Relaxed point defects in ReTa11Ge24 (C222)

Each is one defect in a periodic cell, named by the atoms that it adds and removes. Nearby atoms may have rearranged, and its site needn't be the most stable one. Unless it was free, the lattice is the bulk crystal's, which may come from another functional.

Ta in place of one Re atom (Ge48ReTa23), relaxed in r2SCAN:
72
Lattice="4.9704 8.609 0 4.9704 -8.609 0 0 0 -13.488" pbc="T T T"
Ge 4.977 -7.198 -13.475
Ge 4.964 -1.411 -13.475
Ta 4.97 4.304 -13.479
Ge 1.229 -0.675 -11.265
Ge 3.741 0.675 -11.265
Ta 6.192 -6.439 -11.23
Ge 3.711 -5.009 -11.242
Ge 6.23 -3.6 -11.242
Ta 3.749 -2.17 -11.23
Ge 6.193 -0.702 -11.236
Ge 8.719 0.702 -11.236
Ta 6.188 2.148 -11.249
Ge 3.705 3.59 -11.242
Ge 6.236 5.019 -11.242
Ta 3.752 6.461 -11.249
Ta 3.73 -6.458 -8.993
Ge 6.237 -5.007 -8.985
Ge 3.704 -3.602 -8.985
Ta 6.211 -2.151 -8.993
Ta 1.248 -2.145 -9.001
Ge 3.75 -0.705 -8.989
Ge 8.726 -0.706 -8.992
Ge 1.22 0.705 -8.989
Ge 6.185 0.706 -8.992
Ta 3.722 2.145 -9.001
Ge 6.236 3.597 -8.997
Ge 3.705 5.012 -8.997
Ge 4.973 -7.196 -6.743
Ta 4.97 -4.304 -6.74
Ge 2.485 -2.893 -6.744
Ge 7.456 -2.892 -6.744
Ge 4.968 -1.413 -6.743
Ta 2.485 0 -6.744
Ta 7.456 0 -6.744
Ge 4.968 1.413 -6.745
Ge 2.485 2.893 -6.744
Ge 7.456 2.892 -6.744
Ta 4.97 4.304 -6.748
Ge 4.973 7.196 -6.745
Ge 3.705 -5.012 -4.491
Ge 6.236 -3.597 -4.491
Ta 3.722 -2.145 -4.487
Ge 1.22 -0.705 -4.498
Ge 6.185 -0.706 -4.496
Ge 3.75 0.705 -4.498
Ge 8.726 0.706 -4.496
Ta 1.248 2.145 -4.487
Ta 6.211 2.151 -4.495
Ge 3.704 3.602 -4.503
Ge 6.237 5.007 -4.503
Ta 3.73 6.458 -4.495
Ge 8.719 -0.702 -2.252
Ge 6.193 0.702 -2.252
Ta 3.749 2.17 -2.258
Ta 6.192 6.439 -2.258
Ta 3.752 -6.461 -2.239
Ge 6.236 -5.019 -2.246
Ge 3.705 -3.59 -2.246
Ta 6.188 -2.148 -2.239
Ge 3.741 -0.675 -2.223
Ge 1.229 0.675 -2.223
Ge 6.23 3.6 -2.246
Ge 3.711 5.009 -2.246
Ta 4.97 -4.304 -0.009
Ge 2.485 -2.871 0
Ge 7.456 -2.895 0
Re 2.485 0 0
Ta 7.456 0 0
Ge 4.964 1.411 -0.013
Ge 2.485 2.871 0
Ge 7.456 2.895 0
Ge 4.977 7.198 -0.013

One Re vacancy (Ge48ReTa22), relaxed in r2SCAN:
71
Lattice="4.9704 8.609 0 4.9704 -8.609 0 0 0 -13.488" pbc="T T T"
Ge 4.977 -7.191 -13.466
Ge 7.462 -2.895 -13.486
Ge 4.959 -1.421 -13.475
Re 2.494 -0.043 -13.474
Ge 7.458 2.877 -13.477
Ta 4.976 4.315 -13.459
Ge 1.195 -0.675 -11.287
Ge 3.736 0.679 -11.272
Ge 6.26 5.028 -11.253
Ta 6.194 -6.433 -11.232
Ge 3.701 -4.997 -11.245
Ge 6.229 -3.596 -11.244
Ta 3.751 -2.17 -11.227
Ge 6.191 -0.694 -11.242
Ge 8.729 0.689 -11.239
Ta 6.184 2.149 -11.243
Ge 3.708 3.593 -11.241
Ta 3.744 6.466 -11.246
Ta 3.729 -6.455 -8.993
Ge 6.24 -5.006 -8.988
Ge 3.702 -3.593 -8.979
Ta 6.211 -2.15 -8.996
Ta 1.252 -2.139 -9.006
Ge 3.748 -0.7 -8.993
Ge 8.732 -0.712 -8.984
Ge 1.225 0.704 -8.997
Ge 6.183 0.706 -8.994
Ta 3.724 2.145 -9.004
Ge 6.237 3.607 -9.003
Ge 3.705 5.013 -8.997
Ge 7.452 -2.895 -6.751
Ta 7.452 0.002 -6.75
Ta 4.971 4.307 -6.753
Ge 4.979 -7.215 -6.741
Ta 4.971 -4.312 -6.745
Ge 2.467 -2.911 -6.732
Ge 4.965 -1.415 -6.748
Ta 2.48 -0.005 -6.742
Ge 4.969 1.412 -6.745
Ge 2.484 2.888 -6.743
Ge 7.447 2.908 -6.74
Ge 4.987 7.213 -6.733
Ge 3.711 -5.02 -4.497
Ge 6.228 -3.608 -4.483
Ta 8.681 -2.156 -4.525
Ta 3.73 -2.149 -4.51
Ge 6.191 -0.7 -4.486
Ge 3.742 0.7 -4.506
Ge 8.717 0.713 -4.499
Ta 1.252 2.129 -4.487
Ta 6.194 2.173 -4.489
Ge 3.71 3.604 -4.501
Ge 1.264 -0.825 -4.401
Ge 6.182 5.126 -4.419
Ge 8.793 -0.728 -2.253
Ge 6.193 0.7 -2.252
Ta 3.735 2.149 -2.262
Ta 3.753 -6.458 -2.233
Ge 6.239 -5.02 -2.245
Ge 3.643 -3.571 -2.245
Ta 6.198 -2.149 -2.23
Ge 3.722 -0.692 -2.225
Ge 1.216 0.616 -2.207
Ge 6.249 3.658 -2.243
Ge 3.73 5.021 -2.25
Ge 2.418 -2.764 -0.074
Ge 5.046 7.096 -0.096
Ta 4.965 -4.29 -0.011
Ta 7.464 -0.01 -0.002
Ge 4.976 1.412 -0.019
Ge 2.483 2.896 -0.008
